Relaxed crystal structures

AgPb2Br5 (C2/c), relaxed in PBE:
{"group": "C2/c", "cell": {"a": 16.714, "b": 7.315, "c": 8.108, "beta": 94.94}, "sites": [["Ag", "4c", 0.25, 0.25, 0], ["Pb", "8f", 0.102, 0.2407, 0.555], ["Br", "4e", 0, 0.0671, 0.25], ["Br", "8f", 0.0877, 0.3817, 0.919], ["Br", "8f", 0.2239, 0.0805, 0.3276]]}

CsPbBr3 (Pm-3m), relaxed in PBE:
{"group": "Pm-3m", "cell": {"a": 6.002}, "sites": [["Cs", "1b", 0.5, 0.5, 0.5], ["Pb", "1a", 0, 0, 0], ["Br", "3d", 0.5, 0, 0]]}

CsPbBr3 (Pnma), relaxed in PBE:
{"group": "Pnma", "cell": {"a": 8.527, "b": 11.889, "c": 8.27}, "sites": [["Cs", "4c", 0.0572, 0.25, 0.9839], ["Pb", "4b", 0, 0, 0.5], ["Br", "4c", 0.4853, 0.25, 0.0744], ["Br", "8d", 0.2926, 0.0386, 0.705]]}

PbIBr (Pnma), relaxed in PBE:
{"group": "Pnma", "cell": {"a": 7.92, "b": 4.587, "c": 15.314}, "sites": [["Pb", "4c", 0.2456, 0.25, -0.0002], ["Br", "4c", 0.9173, 0.25, 0.1064], ["I", "4c", 0.585, 0.25, 0.8762]]}

PbIBr (I4/m), relaxed in PBE:
{"group": "I4/m", "cell": {"a": 15.952, "c": 4.629}, "sites": [["Pb", "8h", 0.3484, 0.1677, 0], ["I", "8h", 0.1457, 0.187, 0], ["Br", "8h", 0.5424, 0.1639, 0]]}

PbIBr (R-3), relaxed in PBE:
{"group": "R-3", "cell": {"a": 29.226, "c": 4.569}, "sites": [["Pb", "18f", 0.5734, 0.0054, 0.2627], ["I", "18f", 0.5529, 0.0736, 0.7435], ["Br", "18f", 0.5794, 0.9379, 0.7386]]}

Pb3I5Br (P-1), relaxed in PBE:
{"group": "P-1", "cell": {"a": 17.666, "b": 16.717, "c": 4.638, "alpha": 85.05, "beta": 85.29, "gamma": 117.39}, "sites": [["Pb", "2i", 0.5831, 0.4443, 0.2536], ["Pb", "2i", 0.5675, 0.1404, 0.6971], ["Pb", "2i", 0.8657, 0.4278, 0.8276], ["I", "2i", 0.6157, 0.5968, 0.6774], ["I", "2i", 0.4191, 0.0458, 0.2567], ["I", "2i", 0.9673, 0.3752, 0.2954], ["I", "2i", 0.7149, 0.2147, 0.1074], ["I", "2i", 0.7905, 0.5089, 0.3043], ["Br", "2i", 0.5367, 0.3078, 0.788]]}

CsPb2Br5 (I4/mcm), relaxed in PBE:
{"group": "I4/mcm", "cell": {"a": 8.607, "c": 16.065}, "sites": [["Cs", "4a", 0, 0, 0.25], ["Pb", "8h", 0.1693, 0.6693, 0], ["Br", "4c", 0, 0, 0], ["Br", "16l", 0.1536, 0.6536, 0.3764]]}

Pb3I5Br (P-1), relaxed in PBE:
{"group": "P-1", "cell": {"a": 17.508, "b": 17.373, "c": 4.647, "alpha": 85.58, "beta": 83.72, "gamma": 118.18}, "sites": [["Pb", "2i", 0.5731, 0.4409, 0.2534], ["Pb", "2i", 0.56, 0.1366, 0.6956], ["Pb", "2i", 0.8642, 0.4281, 0.8375], ["Br", "2i", 0.6056, 0.5733, 0.6792], ["I", "2i", 0.4112, 0.0337, 0.2732], ["I", "2i", 0.9666, 0.3781, 0.2952], ["I", "2i", 0.7092, 0.2192, 0.0931], ["I", "2i", 0.7817, 0.4976, 0.3334], ["I", "2i", 0.4995, 0.2903, 0.8011]]}
